Relaxed surfaces of Ho2Al (Pnma)

Miller indices refer to the conventional cell with roughly a = 6.5 Å, b = 5.0 Å, c = 9.3 Å. A slab's termination, or an adsorbate's site, needn't be the most stable one. Unless it was free, the lattice is the bulk crystal's, which may come from another functional.

A (101) slab (8 Al and 16 Ho atoms), relaxed in r2SCAN:
24
Lattice="5.059 0 0 0 11.4006 0 0 0 24.7785" pbc="T T F"
Ho 1.265 11.081 7.741
Al 3.794 5.608 8.254
Ho 1.265 3.986 8.501
Ho 3.794 1.51 8.645
Ho 1.265 7.378 8.589
Al 3.794 9.743 8.948
Al 1.265 1.551 10.327
Ho 3.794 3.977 10.826
Ho 1.265 9.852 10.779
Ho 3.794 7.495 11.095
Al 1.265 5.707 11.286
Ho 3.794 0.509 11.775
Ho 1.265 3.199 13.004
Al 3.794 9.401 13.493
Ho 1.265 7.614 13.683
Ho 3.794 5.256 14
Ho 1.265 11.131 13.952
Al 3.794 2.157 14.451
Al 1.265 5.366 15.831
Ho 1.265 2.198 16.134
Ho 3.794 7.73 16.19
Ho 3.794 11.123 16.277
Al 1.265 9.501 16.524
Ho 3.794 4.028 17.037

A (010) slab (12 Al and 24 Ho atoms), relaxed in r2SCAN:
36
Lattice="6.5016 0 0 0 9.365 0 0 0 27.9876" pbc="T T F"
Ho 1.846 0.802 7.544
Ho 5.097 3.881 7.544
Ho 3.133 6.789 7.744
Ho 6.384 7.259 7.744
Al 4.995 0.759 7.751
Al 1.745 3.924 7.751
Ho 0.07 2.079 10.095
Ho 3.321 2.603 10.095
Al 4.673 5.547 10.136
Al 1.423 8.501 10.136
Ho 1.318 5.458 10.268
Ho 4.569 8.589 10.268
Ho 1.938 0.717 12.722
Al 5.085 0.941 12.724
Al 1.835 3.742 12.724
Ho 5.189 3.965 12.722
Ho 3.162 6.671 12.719
Ho 6.412 7.377 12.719
Ho 0.089 1.988 15.268
Ho 3.34 2.694 15.268
Ho 1.313 5.4 15.266
Al 4.667 5.623 15.263
Al 1.416 8.424 15.263
Ho 4.564 8.648 15.266
Ho 1.933 0.776 17.72
Ho 5.184 3.907 17.72
Al 5.079 0.864 17.852
Al 1.828 3.818 17.852
Ho 3.181 6.762 17.893
Ho 6.432 7.286 17.893
Ho 0.118 2.106 20.244
Ho 3.369 2.576 20.244
Al 4.757 5.441 20.236
Al 1.506 8.606 20.236
Ho 1.405 5.484 20.444
Ho 4.656 8.563 20.444

A (210) slab (16 Al and 32 Ho atoms), relaxed in r2SCAN:
48
Lattice="9.365 0 0 0 12.0269 0 0 0 24.6252" pbc="T T F"
Ho 1.923 4.662 7.678
Ho 2.76 10.675 7.678
Al 3.579 1.606 7.794
Al 1.104 7.619 7.794
Ho 0.602 1.256 8.072
Ho 4.081 7.269 8.072
Ho 6.463 0.882 8.608
Ho 5.323 3.999 8.552
Ho 7.584 6.895 8.608
Ho 8.724 10.012 8.552
Al 8.416 3.814 8.763
Al 5.632 9.827 8.763
Ho 2.655 2.747 10.413
Ho 2.027 8.761 10.413
Ho 0.676 5.611 10.647
Al 3.665 5.668 10.572
Ho 4.007 11.625 10.647
Al 1.018 11.681 10.572
Al 5.596 2.123 11.355
Ho 8.638 2.073 11.361
Ho 6.668 5.047 11.392
Ho 5.41 8.086 11.361
Al 8.451 8.137 11.355
Ho 7.38 11.061 11.392
Ho 1.985 0.966 13.233
Ho 2.697 6.98 13.233
Al 0.914 3.89 13.27
Ho 3.955 3.941 13.264
Al 3.769 9.904 13.27
Ho 0.727 9.954 13.264
Ho 5.358 0.402 13.978
Ho 8.689 6.415 13.978
Al 8.347 0.346 14.054
Al 5.7 6.359 14.054
Ho 7.338 3.266 14.212
Ho 6.71 9.279 14.212
Al 3.733 2.2 15.862
Al 0.949 8.213 15.862
Ho 1.781 5.132 16.018
Ho 2.902 11.145 16.018
Ho 0.641 2.014 16.073
Ho 4.042 8.028 16.073
Ho 5.284 4.758 16.553
Ho 8.763 10.771 16.553
Al 8.261 4.408 16.831
Al 5.786 10.421 16.831
Ho 6.605 1.352 16.948
Ho 7.442 7.365 16.948

A (100) slab (8 Al and 16 Ho atoms), relaxed in r2SCAN with the first 9 atoms held:
24
Lattice="5.059 0 0 0 9.365 0 0 0 27.2806" pbc="T T F"
Al 3.794 5.648 11.573
Ho 3.794 8.678 11.705
Ho 3.794 2.72 12.768
Ho 1.265 6.645 13.109
Ho 1.265 0.686 14.172
Al 1.265 3.717 14.304
Al 3.794 8.4 14.824
Ho 3.794 5.369 14.956
Ho 3.794 1.962 16.019
Ho 1.265 0.512 7.771
Al 1.265 3.513 8.105
Al 3.794 8.351 8.384
Ho 3.794 5.254 8.557
Ho 3.794 1.944 9.356
Ho 1.265 7.279 9.777
Al 1.265 0.884 10.991
Ho 1.265 3.939 11.014
Ho 1.265 7.488 16.399
Ho 1.265 4.07 17.261
Al 1.265 1.097 17.835
Al 3.794 5.759 18.075
Ho 3.794 8.748 18.112
Ho 3.794 2.975 19.243
Ho 1.265 6.352 19.619

A (013) slab (16 Al and 32 Ho atoms), relaxed in r2SCAN with the first 24 atoms held:
48
Lattice="6.5016 0 0 0 17.8338 0 0 0 23.9551" pbc="T T F"
Ho 0.17 4.259 10.327
Ho 3.08 13.176 10.327
Al 1.885 7.334 10.492
Al 1.365 16.251 10.492
Ho 2.018 1.437 10.569
Ho 1.233 10.354 10.569
Ho 5.268 7.48 10.729
Ho 4.484 16.397 10.729
Al 5.136 1.583 10.807
Al 4.616 10.5 10.807
Ho 3.421 4.658 10.972
Ho 6.331 13.574 10.972
Ho 3.08 8.871 12.983
Ho 0.17 17.788 12.983
Al 1.885 3.028 13.148
Al 1.365 11.945 13.148
Ho 1.233 6.048 13.226
Ho 2.018 14.965 13.226
Ho 5.268 3.175 13.386
Ho 4.484 12.092 13.386
Al 4.616 6.195 13.463
Al 5.136 15.112 13.463
Ho 3.421 0.352 13.629
Ho 6.331 9.269 13.629
Ho 0.177 8.671 7.754
Ho 3.074 17.588 7.754
Al 1.451 2.658 7.921
Ho 1.931 5.696 7.879
Al 1.8 11.575 7.921
Ho 1.32 14.613 7.879
Ho 4.584 2.951 8.045
Ho 5.168 11.868 8.045
Al 5.055 5.982 8.17
Al 4.697 14.899 8.17
Ho 3.391 8.883 8.343
Ho 6.361 17.8 8.343
Ho 3.11 4.645 15.612
Ho 0.14 13.562 15.612
Al 1.447 7.546 15.785
Al 1.804 16.463 15.785
Ho 1.333 1.66 15.91
Ho 1.917 10.577 15.91
Al 4.702 1.954 16.034
Al 5.051 10.871 16.034
Ho 4.571 7.833 16.077
Ho 5.182 16.749 16.077
Ho 6.324 4.857 16.201
Ho 3.428 13.774 16.201

A (103) slab (16 Al and 32 Ho atoms), relaxed in r2SCAN:
48
Lattice="5.059 0 0 0 21.6366 0 0 0 26.0875" pbc="T T F"
Ho 3.794 1.553 7.931
Al 3.794 8.198 7.949
Ho 3.794 16.276 8.323
Ho 1.265 6.074 8.457
Al 3.794 4.373 8.84
Ho 1.265 14.175 8.848
Ho 3.794 11.521 8.933
Al 1.265 0.073 9.022
Ho 3.794 19.669 8.991
Ho 1.265 9.241 9.304
Al 1.265 17.368 9.625
Ho 1.265 3.014 9.91
Al 3.794 14.136 10.525
Ho 3.794 7.048 10.603
Ho 3.794 0.58 11.191
Ho 1.265 11.848 11.356
Al 3.794 10.054 11.544
Ho 3.794 17.309 11.538
Ho 1.265 19.883 11.518
Al 1.265 5.77 11.775
Ho 3.794 3.903 11.961
Ho 1.265 15.151 12.028
Al 1.265 1.741 12.708
Ho 1.265 8.708 12.782
Ho 3.794 12.929 13.306
Al 3.794 19.896 13.379
Ho 3.794 6.485 14.059
Ho 1.265 17.733 14.127
Al 3.794 15.866 14.312
Ho 1.265 4.328 14.549
Al 1.265 11.582 14.543
Ho 3.794 1.753 14.569
Ho 3.794 9.789 14.732
Ho 1.265 21.056 14.896
Ho 1.265 14.589 15.485
Al 1.265 7.501 15.562
Ho 3.794 18.623 16.178
Al 3.794 4.269 16.463
Ho 3.794 12.396 16.783
Ho 1.265 1.968 17.096
Al 3.794 21.564 17.066
Ho 3.794 7.461 17.239
Ho 1.265 10.116 17.155
Al 1.265 17.264 17.247
Ho 3.794 15.562 17.63
Ho 1.265 5.361 17.765
Al 1.265 13.438 18.139
Ho 1.265 20.084 18.157

A (102) slab (12 Al and 24 Ho atoms), relaxed in r2SCAN:
36
Lattice="5.059 0 0 0 16.0246 0 0 0 26.4117" pbc="T T F"
Ho 3.794 0.905 7.759
Ho 1.265 14.846 7.776
Ho 3.794 7.688 8.434
Ho 3.794 4.026 8.941
Al 1.265 1.64 9.24
Al 1.265 6.031 9.244
Al 3.794 14.16 9.289
Ho 1.265 11.929 9.716
Al 3.794 10.269 9.852
Ho 1.265 8.726 10.682
Ho 1.265 14.987 11.03
Ho 3.794 1.249 11.087
Ho 1.265 3.864 11.442
Ho 3.794 6.204 11.485
Ho 3.794 12.716 11.981
Ho 3.794 9.361 12.836
Al 1.265 11.204 12.868
Al 3.794 3.551 13.215
Al 1.265 7.001 13.196
Al 3.794 15.372 13.544
Ho 1.265 1.191 13.576
Ho 1.265 13.86 14.43
Ho 1.265 4.348 14.926
Ho 3.794 6.687 14.97
Ho 1.265 9.302 15.325
Ho 3.794 11.589 15.382
Ho 3.794 1.826 15.729
Al 1.265 0.282 16.56
Ho 3.794 14.647 16.696
Al 1.265 12.416 17.123
Al 3.794 4.52 17.167
Al 3.794 8.912 17.171
Ho 1.265 6.526 17.471
Ho 1.265 2.864 17.977
Ho 3.794 11.731 18.635
Ho 1.265 9.647 18.653

A (201) slab (16 Al and 32 Ho atoms), relaxed in r2SCAN with the first 19 atoms held:
48
Lattice="5.059 0 0 0 19.8263 0 0 0 27.4888" pbc="T T F"
Al 3.794 16.933 11.475
Al 1.265 5.025 11.617
Ho 3.794 6.8 11.691
Ho 1.265 9.181 12.35
Ho 1.265 2.119 12.485
Al 1.265 12.339 12.519
Ho 1.265 18.378 12.599
Al 3.794 0.772 13.643
Ho 3.794 14.559 13.563
Ho 3.794 10.992 13.677
Ho 3.794 3.93 13.812
Ho 1.265 6.311 14.471
Al 3.794 8.086 14.546
Al 1.265 16.005 14.688
Ho 3.794 17.779 14.762
Ho 1.265 0.334 15.421
Al 1.265 3.492 15.59
Ho 1.265 13.098 15.556
Ho 1.265 9.531 15.67
Ho 3.794 1.225 7.831
Ho 1.265 4.113 8.412
Al 3.794 5.8 8.496
Al 1.265 13.982 8.803
Ho 3.794 15.66 8.771
Ho 1.265 18.051 9.154
Ho 1.265 7.346 9.394
Al 1.265 1.268 9.488
Ho 1.265 11.052 9.569
Al 3.794 9.541 10.373
Ho 3.794 3.49 10.497
Ho 3.794 12.794 10.598
Ho 3.794 19.78 10.727
Ho 1.265 15.22 11.448
Ho 3.794 2.122 16.657
Ho 3.794 5.706 16.786
Al 3.794 11.771 16.756
Ho 3.794 14.91 16.936
Ho 1.265 17.306 17.407
Al 1.265 7.157 17.74
Al 3.794 19.065 17.666
Ho 3.794 8.902 17.82
Ho 1.265 11.391 18.434
Ho 1.265 3.998 18.56
Al 1.265 14.627 18.855
Ho 1.265 0.573 19.044
Al 3.794 2.447 19.52
Ho 3.794 13.1 19.654
Ho 3.794 16.795 19.657

A (112) slab (16 Al and 32 Ho atoms), relaxed in r2SCAN:
48
Lattice="8.238 0 0 -2.0244 12.3073 0 0 0 26.4829" pbc="T T F"
Ho 0.317 5.4 7.828
Al -0.94 12.22 8.018
Ho 3.59 1.973 8.115
Al 6.462 3.234 8.167
Ho 2.982 7.69 8.296
Ho 6.241 9.275 8.458
Ho 1.427 10.676 8.902
Ho 6.331 0.067 8.984
Ho 5.545 5.887 9.293
Al 2.742 4.64 9.438
Ho 0.736 2.316 9.69
Al 0.327 7.806 9.703
Al 4.013 9.588 10.561
Al 3.365 0.639 10.908
Ho 5.445 2.883 10.924
Ho -1.414 11.518 11.075
Ho -0.113 5.24 11.281
Ho 2.957 6.784 11.513
Ho 6.394 8.133 11.983
Ho 1.188 9.659 12.052
Ho 2.466 3.336 12.337
Al -0.294 1.886 12.548
Ho 3.813 11.922 12.612
Al 5.383 5.295 12.775
Al 0.83 7.012 13.708
Ho 2.4 0.385 13.871
Al 6.508 10.421 13.934
Ho 3.748 8.971 14.146
Ho 5.025 2.648 14.431
Ho -0.18 4.174 14.5
Ho 3.256 5.524 14.97
Ho 6.327 7.067 15.202
Ho 7.628 0.789 15.408
Ho 0.769 9.424 15.559
Al 2.849 11.668 15.575
Al 2.201 2.719 15.922
Al 5.886 4.501 16.78
Ho 5.478 9.991 16.793
Al 3.471 7.668 17.045
Ho 0.668 6.421 17.19
Ho -0.117 12.24 17.499
Ho 4.786 1.631 17.581
Ho -0.027 3.032 18.025
Ho 3.232 4.617 18.187
Al -0.249 9.074 18.316
Ho 2.624 10.335 18.368
Al 7.153 0.088 18.465
Ho 5.896 6.907 18.655
